Relaxed structures: P-3m1 Er2O2Se(0001) on P42/nmc HgI2(001)

5 cells of Er2O2Se(0001) on 3 of HgI2(001), with [1-100] along [110]; the film is strained by −0.8% and −4.6% in the plane and +2.1% along its normal. The learned potential PET-MAD placed the film on the substrate, for up to three pairs of terminations. DFT then relaxed up to 6 Å on each side of the interface, with the rest of the substrate held and the rest of the film rigid, and the same atoms of each slab alone.

The interface (30 Er, 12 Hg, 24 I, 30 O and 15 Se atoms), relaxed in r2SCAN+rVV10:
111
Lattice="4.4026 4.4026 0 -8.8052 4.4026 0 0 0 57.6" pbc="T T F"
I -6.59 4.402 6.689
I -2.188 4.402 6.689
I 2.215 4.402 6.689
Hg -8.79 4.395 8.46
Hg -4.388 4.395 8.46
Hg 0.015 4.395 8.46
I -4.391 2.2 10.225
I 0.012 2.2 10.225
I -4.391 6.602 10.225
I -6.604 4.403 12.872
I -2.201 4.403 12.872
I 2.201 4.403 12.872
Hg -2.201 2.201 14.642
Hg 2.201 2.201 14.642
Hg -2.201 6.604 14.642
I -4.403 2.201 16.412
I 0 2.201 16.412
I -4.403 6.604 16.412
I -6.604 4.403 19.158
I -2.201 4.403 19.158
I 2.201 4.403 19.158
Hg 0 0 20.928
Hg -4.403 4.403 20.928
Hg 0 4.403 20.928
I -4.403 2.201 22.698
I 0 2.201 22.698
I -4.403 6.604 22.698
I -6.67 4.338 25.372
I -2.254 4.364 25.39
I 2.124 4.358 25.362
Hg -1.811 2.048 27.096
Hg -6.252 6.458 27.076
Hg -1.81 6.467 27.121
I -4.185 6.909 28.826
I -4.113 2.431 28.86
I 0.248 2.453 28.869
O -1.917 2.22 31.784
O 1.635 3.107 31.785
O -4.546 4.847 31.818
O -1.043 5.733 31.813
O -3.645 8.386 31.805
Er 0.137 1.617 32.37
Er -6.024 3.376 32.427
Er -2.512 4.254 32.417
Er 1.011 5.139 32.393
Er -5.136 6.896 32.389
Se -3.973 2.78 34.39
Se -0.45 3.662 34.377
Se 3.071 4.552 34.371
Se -6.62 5.437 34.38
Se -3.099 6.309 34.391
Er -1.922 2.197 36.367
Er 1.6 3.079 36.366
Er -4.565 4.84 36.368
Er -1.043 5.719 36.369
Er -3.684 8.363 36.366
O 0.112 1.591 36.957
O -6.052 3.352 36.957
O -2.53 4.233 36.957
O 0.993 5.113 36.957
O -5.171 6.875 36.957
O -1.904 2.217 38.642
O 1.618 3.098 38.642
O -4.545 4.859 38.642
O -1.023 5.739 38.642
O -3.665 8.381 38.642
Er 0.129 1.609 39.232
Er -6.034 3.37 39.232
Er -2.512 4.25 39.232
Er 1.01 5.131 39.232
Er -5.154 6.892 39.232
Se -3.977 2.784 41.227
Se -0.455 3.664 41.227
Se 3.067 4.545 41.227
Se -6.619 5.425 41.227
Se -3.097 6.306 41.227
Er -1.92 2.2 43.222
Er 1.602 3.08 43.222
Er -4.562 4.841 43.222
Er -1.04 5.722 43.222
Er -3.681 8.363 43.222
O 0.112 1.591 43.812
O -6.052 3.352 43.812
O -2.53 4.233 43.812
O 0.993 5.113 43.812
O -5.171 6.875 43.812
O -1.904 2.217 45.497
O 1.618 3.098 45.497
O -4.545 4.859 45.497
O -1.023 5.739 45.497
O -3.665 8.381 45.497
Er 0.127 1.608 46.124
Er -6.037 3.369 46.124
Er -2.515 4.249 46.124
Er 1.007 5.13 46.124
Er -5.156 6.891 46.124
Se -3.979 2.783 48.153
Se -0.457 3.663 48.153
Se 3.065 4.544 48.153
Se -6.621 5.425 48.153
Se -3.099 6.305 48.153
Er -1.924 2.197 50.184
Er 1.598 3.078 50.184
Er -4.566 4.839 50.184
Er -1.044 5.719 50.184
Er -3.685 8.361 50.184
O 0.113 1.594 50.814
O -6.05 3.355 50.814
O -2.528 4.235 50.814
O 0.994 5.116 50.814
O -5.17 6.877 50.814

The strained slab of P-3m1 Er2O2Se(0001) alone (30 Er, 30 O and 15 Se atoms), relaxed in r2SCAN+rVV10:
75
Lattice="4.4026 4.4026 0 -8.8052 4.4026 0 0 0 33.6" pbc="T T F"
O -1.9 2.22 7.359
O 1.623 3.101 7.359
O -4.541 4.862 7.359
O -1.019 5.742 7.359
O -3.661 8.384 7.359
Er 0.14 1.619 7.971
Er -6.023 3.38 7.971
Er -2.501 4.261 7.971
Er 1.021 5.141 7.971
Er -5.143 6.902 7.971
Se -3.971 2.79 9.954
Se -0.449 3.671 9.954
Se 3.073 4.551 9.954
Se -6.612 5.432 9.954
Se -3.091 6.312 9.954
Er -1.918 2.202 11.941
Er 1.604 3.082 11.941
Er -4.559 4.843 11.941
Er -1.037 5.724 11.941
Er -3.679 8.365 11.941
O 0.117 1.595 12.531
O -6.047 3.356 12.531
O -2.525 4.236 12.531
O 0.997 5.117 12.531
O -5.166 6.878 12.531
O -1.899 2.221 14.216
O 1.623 3.101 14.216
O -4.541 4.862 14.216
O -1.019 5.743 14.216
O -3.66 8.384 14.216
Er 0.134 1.612 14.807
Er -6.029 3.373 14.807
Er -2.507 4.254 14.807
Er 1.015 5.134 14.807
Er -5.149 6.895 14.807
Se -3.972 2.787 16.802
Se -0.45 3.668 16.802
Se 3.072 4.548 16.802
Se -6.614 5.429 16.802
Se -3.092 6.309 16.802
Er -1.916 2.203 18.797
Er 1.606 3.083 18.797
Er -4.557 4.845 18.797
Er -1.035 5.725 18.797
Er -3.677 8.367 18.797
O 0.117 1.595 19.387
O -6.047 3.356 19.387
O -2.525 4.236 19.387
O 0.997 5.117 19.387
O -5.166 6.878 19.387
O -1.899 2.221 21.071
O 1.623 3.101 21.071
O -4.541 4.862 21.071
O -1.019 5.743 21.071
O -3.66 8.384 21.071
Er 0.132 1.611 21.698
Er -6.032 3.372 21.698
Er -2.51 4.253 21.698
Er 1.012 5.133 21.698
Er -5.152 6.894 21.698
Se -3.975 2.786 23.728
Se -0.452 3.667 23.728
Se 3.07 4.547 23.728
Se -6.616 5.428 23.728
Se -3.094 6.309 23.728
Er -1.92 2.201 25.759
Er 1.602 3.081 25.759
Er -4.561 4.842 25.759
Er -1.039 5.723 25.759
Er -3.681 8.364 25.759
O 0.118 1.597 26.389
O -6.046 3.358 26.389
O -2.524 4.239 26.389
O 0.998 5.119 26.389
O -5.165 6.88 26.389
